Relaxed structures: Pm-3m CoAl(110) on P-43m Cu3NbSe4(110)

4 cells of CoAl(110) on 1 of Cu3NbSe4(110), with [001] along [001]; the film is strained by −0.2% and −0.2% in the plane and +0.2% along its normal. The learned potential PET-MAD placed the film on the substrate, for up to three pairs of terminations. DFT then relaxed up to 6 Å on each side of the interface, with the rest of the substrate held and the rest of the film rigid, and the same atoms of each slab alone.

The interface (24 Al, 24 Co, 18 Cu, 6 Nb and 24 Se atoms), relaxed in r2SCAN+rVV10:
96
Lattice="5.6223 0 0 0 7.9511 0 0 0 50.4" pbc="T T F"
Se 4.296 0.237 7.483
Cu 3.053 2.118 7.977
Cu 0.006 0.035 9.501
Se 1.396 5.998 9.454
Nb 2.812 7.944 9.453
Se 1.383 2.058 9.592
Cu 2.759 5.951 11.45
Cu 2.852 1.959 11.513
Se 4.225 3.978 11.469
Se 4.208 7.911 11.467
Se 1.397 1.975 13.465
Cu 0 3.976 13.465
Nb 2.811 3.976 13.465
Se 1.397 5.976 13.465
Se 4.226 0 15.44
Cu 2.811 1.988 15.453
Se 4.226 3.976 15.465
Cu 2.811 5.963 15.453
Cu 0 0 17.44
Nb 2.811 0 17.44
Se 1.397 2 17.44
Se 1.397 5.951 17.44
Se 4.226 0 19.441
Cu 2.811 1.988 19.428
Se 4.226 3.976 19.416
Cu 2.811 5.963 19.428
Se 1.397 1.975 21.416
Cu 0 3.976 21.416
Nb 2.811 3.976 21.416
Se 1.397 5.976 21.416
Se 4.226 0 23.391
Cu 2.811 1.988 23.404
Se 4.226 3.976 23.416
Cu 2.811 5.963 23.404
Cu 0 0 25.391
Nb 2.811 0 25.391
Se 1.397 2 25.391
Se 1.397 5.951 25.391
Se 4.184 3.972 27.263
Se 4.239 0.001 27.383
Cu 2.818 1.994 27.368
Cu 2.827 5.954 27.36
Cu 0.157 3.982 28.991
Se 1.471 1.95 29.341
Se 1.475 6.013 29.327
Nb 2.87 3.981 29.382
Cu 1.607 7.95 30.976
Se 4.548 4.06 31.119
Al 1.612 2.021 32.817
Al 1.612 6.001 32.826
Al 4.42 1.924 32.895
Al 4.419 6.105 32.898
Co 0.242 0.038 33.032
Co 2.975 0.038 33.025
Co 0.174 4.005 33.006
Co 3.043 4.007 32.95
Al 1.609 0.038 34.947
Al 4.423 0.038 34.936
Co 0.209 2.035 34.943
Co 3.011 2.032 34.941
Al 1.617 4.012 34.911
Al 4.415 4.013 34.936
Co 0.208 5.991 34.941
Co 3.012 5.993 34.942
Co 0.204 0.038 36.933
Co 3.018 0.038 36.932
Al 1.61 2.028 36.922
Al 4.423 2.029 36.92
Co 0.208 4.013 36.932
Co 3.014 4.013 36.931
Al 1.61 5.999 36.922
Al 4.423 5.998 36.92
Al 1.611 0.038 38.927
Al 4.422 0.038 38.927
Co 0.206 2.026 38.918
Co 3.017 2.026 38.918
Al 1.611 4.013 38.927
Al 4.422 4.013 38.927
Co 0.206 6.001 38.918
Co 3.017 6.001 38.918
Co 0.206 0.037 40.876
Co 3.017 0.037 40.876
Al 1.611 2.025 40.922
Al 4.422 2.025 40.922
Co 0.206 4.013 40.876
Co 3.017 4.013 40.876
Al 1.611 6.001 40.922
Al 4.422 6.001 40.922
Co 0.207 2.029 42.815
Co 3.018 2.029 42.815
Co 0.207 6.004 42.815
Co 3.018 6.004 42.815
Al 1.612 0.043 42.975
Al 4.423 0.043 42.975
Al 1.612 4.018 42.975
Al 4.423 4.018 42.975

The strained slab of Pm-3m CoAl(110) alone (24 Al and 24 Co atoms), relaxed in r2SCAN+rVV10:
48
Lattice="5.6223 0 0 0 7.9511 0 0 0 24" pbc="T T F"
Al 1.623 2.028 6.911
Al 4.434 2.028 6.911
Al 1.623 6.004 6.911
Al 4.434 6.004 6.911
Co 0.218 0.041 7.094
Co 3.029 0.041 7.094
Co 0.218 4.016 7.094
Co 3.029 4.016 7.094
Al 1.623 0.04 8.996
Al 4.434 0.04 8.996
Co 0.217 2.028 9.023
Co 3.029 2.028 9.023
Al 1.623 4.015 8.996
Al 4.434 4.015 8.996
Co 0.217 6.003 9.023
Co 3.029 6.003 9.023
Co 0.217 0.04 11.003
Co 3.029 0.04 11.003
Al 1.623 2.027 10.992
Al 4.434 2.027 10.992
Co 0.217 4.015 11.003
Co 3.029 4.015 11.003
Al 1.623 6.003 10.992
Al 4.434 6.003 10.992
Al 1.623 0.039 12.997
Al 4.434 0.039 12.997
Co 0.218 2.027 12.987
Co 3.029 2.027 12.987
Al 1.623 4.015 12.997
Al 4.434 4.015 12.997
Co 0.218 6.003 12.987
Co 3.029 6.003 12.987
Co 0.218 0.039 14.946
Co 3.029 0.039 14.946
Co 0.218 4.014 14.946
Co 3.029 4.014 14.946
Al 1.623 2.027 14.992
Al 4.434 2.027 14.992
Al 1.623 6.002 14.992
Al 4.434 6.002 14.992
Co 0.218 2.03 16.884
Co 3.03 2.03 16.884
Co 0.218 6.006 16.884
Co 3.03 6.006 16.884
Al 1.624 0.044 17.045
Al 4.435 0.044 17.045
Al 1.624 4.02 17.045
Al 4.435 4.02 17.045
